Relaxed surfaces of Cs2ZnTe2 (P42/mcm)

Miller indices refer to the conventional cell with roughly a = 7.7 Å, c = 7.1 Å. A slab's termination, or an adsorbate's site, needn't be the most stable one. Unless it was free, the lattice is the bulk crystal's, which may come from another functional.

A (100) slab (8 Cs, 8 Te and 4 Zn atoms), relaxed in PBEsol:
20
Lattice="7.1232 0 0 0 7.6063 0 0 0 28.4769" pbc="T T F"
Cs 3.562 2.372 8.28
Cs 0 5.234 8.28
Te 0 1.386 8.967
Te 3.562 6.221 8.967
Zn 1.781 0 10.424
Zn 5.342 0 10.424
Te 3.562 1.44 11.872
Te 0 6.166 11.872
Cs 0 2.232 12.68
Cs 3.562 5.374 12.68
Cs 3.562 2.232 15.797
Cs 0 5.374 15.797
Te 0 1.44 16.605
Te 3.562 6.166 16.605
Zn 1.781 0 18.053
Zn 5.342 0 18.053
Te 3.562 1.386 19.51
Te 0 6.221 19.51
Cs 0 2.372 20.196
Cs 3.562 5.234 20.196

A (102) slab (16 Cs, 16 Te and 8 Zn atoms), relaxed in PBEsol:
40
Lattice="7.6063 0 0 0 16.7978 0 0 0 28.0679" pbc="T T F"
Te 5.745 0.216 8.337
Cs 5.79 7.886 8.307
Te 1.861 8.615 8.337
Cs 1.816 16.285 8.307
Zn 6.887 2.09 9.531
Zn 0.72 10.489 9.531
Cs 2.228 5.017 9.727
Cs 5.378 13.416 9.727
Te 6.093 4.453 10.216
Te 1.513 12.852 10.216
Te 1.237 1.709 11.321
Te 6.37 10.108 11.321
Cs 5.065 0.919 12.004
Cs 2.541 9.318 12.004
Zn 7.537 3.806 12.393
Zn 0.07 12.205 12.393
Cs 5.452 6.619 13.124
Cs 2.154 15.018 13.124
Te 1.474 5.772 13.423
Te 6.132 14.171 13.423
Te 6.132 3.29 14.645
Te 1.474 11.689 14.645
Cs 2.154 2.443 14.944
Cs 5.452 10.842 14.944
Zn 0.07 5.256 15.675
Zn 7.537 13.654 15.675
Cs 2.541 8.143 16.064
Cs 5.065 16.542 16.064
Te 6.37 7.353 16.747
Te 1.237 15.752 16.747
Te 1.513 4.609 17.852
Te 6.093 13.008 17.852
Cs 5.378 4.045 18.341
Cs 2.228 12.444 18.341
Zn 0.72 6.972 18.537
Zn 6.887 15.371 18.537
Te 5.745 0.447 19.731
Te 1.861 8.846 19.731
Cs 1.816 1.176 19.761
Cs 5.79 9.575 19.761

A (101) slab (12 Cs, 12 Te and 6 Zn atoms), relaxed in PBEsol:
30
Lattice="7.6063 0 0 0 10.4209 0 0 0 30.0208" pbc="T T F"
Cs 4.386 2.695 7.957
Te 2.145 9.872 8.322
Te 0.864 3.902 8.481
Cs 6.198 8.592 8.648
Zn 0.647 1.396 8.896
Cs 2.277 6.623 10.715
Te 6.338 1.289 10.79
Zn 7.484 3.768 10.934
Te 6.077 5.986 11.44
Cs 2.379 0.762 11.775
Te 1.43 3.913 13.218
Zn 7.591 6.132 13.641
Cs 5.338 8.942 13.57
Cs 5.421 3.235 13.884
Te 1.41 8.372 14.054
Te 6.197 6.235 15.967
Cs 2.185 0.951 16.137
Zn 0.015 8.475 16.38
Cs 2.269 5.665 16.45
Te 6.177 0.273 16.803
Cs 5.228 3.424 18.246
Te 1.53 8.621 18.581
Zn 0.123 0.418 19.087
Te 1.269 2.897 19.231
Cs 5.33 7.984 19.306
Zn 6.959 2.79 21.124
Cs 1.408 6.015 21.372
Te 6.742 0.284 21.54
Te 5.462 4.735 21.698
Cs 3.221 1.491 22.064

A (310) slab (20 Cs, 20 Te and 10 Zn atoms), relaxed in PBEsol:
50
Lattice="7.1232 0 0 0 24.0534 0 0 0 31.6815" pbc="T T F"
Cs 3.562 20.422 8.135
Te 0 19.91 9.165
Cs 0 16.141 9.713
Te 3.562 17.252 10.069
Cs 3.562 13.45 10.752
Zn 1.777 19.06 10.973
Zn 5.346 19.06 10.973
Te 0 12.81 11.744
Te 3.562 20.905 11.81
Cs 0 9.088 12.218
Cs 0 21.842 12.429
Te 3.562 10.182 12.66
Te 0 18.174 12.828
Cs 3.562 6.342 13.061
Zn 1.788 11.971 13.572
Zn 5.335 11.971 13.572
Cs 3.562 17.742 13.844
Te 0 5.681 14.018
Cs 0 1.976 14.508
Te 3.562 13.798 14.469
Te 3.562 3.022 14.886
Cs 0 14.829 14.932
Cs 3.562 23.098 15.195
Te 0 11.086 15.399
Zn 1.793 4.811 15.841
Zn 5.33 4.811 15.841
Te 0 22.589 16.283
Cs 3.562 10.577 16.486
Cs 0 18.846 16.75
Te 3.562 6.599 16.796
Cs 0 7.645 17.174
Te 3.562 19.877 17.212
Te 0 3.941 17.663
Cs 3.562 15.932 17.838
Zn 1.788 21.703 18.11
Zn 5.335 21.703 18.11
Cs 3.562 3.279 18.62
Te 0 15.501 18.853
Te 3.562 23.493 19.021
Cs 0 11.833 19.252
Cs 0 0.533 19.463
Te 3.562 12.77 19.871
Te 0 20.865 19.937
Zn 1.777 14.614 20.709
Zn 5.346 14.614 20.709
Cs 3.562 20.224 20.929
Te 3.562 16.423 21.612
Cs 0 17.534 21.968
Te 0 13.765 22.516
Cs 3.562 13.252 23.547

A (201) slab (16 Cs, 16 Te and 8 Zn atoms), relaxed in PBEsol with the first 16 atoms held:
40
Lattice="7.6063 0 0 0 16.1498 0 0 0 30.406" pbc="T T F"
Zn 0 4.272 12.687
Te 1.432 2.027 13.111
Cs 2.245 10.042 13.222
Cs 5.361 1.644 13.829
Te 6.175 9.659 13.94
Zn 0 7.414 14.364
Te 6.175 5.169 14.788
Cs 5.361 13.184 14.9
Cs 2.245 4.785 15.506
Te 1.432 12.801 15.618
Zn 0 10.556 16.042
Te 1.432 8.311 16.466
Cs 2.245 0.176 16.577
Cs 5.361 7.927 17.184
Te 6.175 15.943 17.295
Zn 0 13.697 17.719
Cs 5.183 0.413 8.356
Te 1.38 0.391 8.815
Zn 0.713 14.245 9.742
Cs 2.316 3.807 9.909
Te 1.899 12.047 9.878
Cs 5.862 11.449 10.402
Te 6.169 3.359 10.59
Zn 0.03 1.15 10.984
Te 6.346 14.961 11.456
Cs 5.192 6.805 11.653
Te 1.359 6.525 12.242
Cs 2.496 14.751 12.449
Cs 5.11 3.219 17.957
Te 6.247 11.445 18.164
Cs 2.415 11.164 18.753
Te 1.261 3.009 18.95
Zn 7.577 0.67 19.422
Te 1.438 14.611 19.816
Cs 1.744 6.521 20.004
Te 5.707 5.922 20.528
Cs 5.291 14.163 20.497
Zn 6.893 3.725 20.664
Te 6.226 1.429 21.591
Cs 2.423 1.407 22.05

A (210) slab (12 Cs, 12 Te and 6 Zn atoms), relaxed in PBEsol:
30
Lattice="7.1232 0 0 0 17.0083 0 0 0 29.208" pbc="T T F"
Cs 3.562 14.499 8.268
Te 0 14.129 9.354
Cs 0 10.477 10.334
Te 3.562 11.608 10.601
Zn 1.784 13.516 11.258
Zn 5.339 13.516 11.258
Cs 3.562 7.888 11.621
Te 3.562 15.452 11.854
Cs 0 16.478 12.294
Te 0 7.396 12.672
Te 0 12.89 13.205
Cs 0 3.811 13.705
Te 3.562 4.891 13.934
Cs 3.562 12.563 14.335
Zn 1.793 6.803 14.604
Zn 5.33 6.803 14.604
Cs 3.562 1.043 14.873
Te 3.562 8.716 15.274
Cs 0 9.796 15.502
Te 0 0.717 16.003
Te 0 6.211 16.536
Cs 0 14.137 16.914
Te 3.562 15.163 17.354
Cs 3.562 5.719 17.587
Zn 1.784 0.091 17.95
Zn 5.339 0.091 17.95
Te 3.562 1.999 18.607
Cs 0 3.13 18.874
Te 0 16.486 19.854
Cs 3.562 16.116 20.94
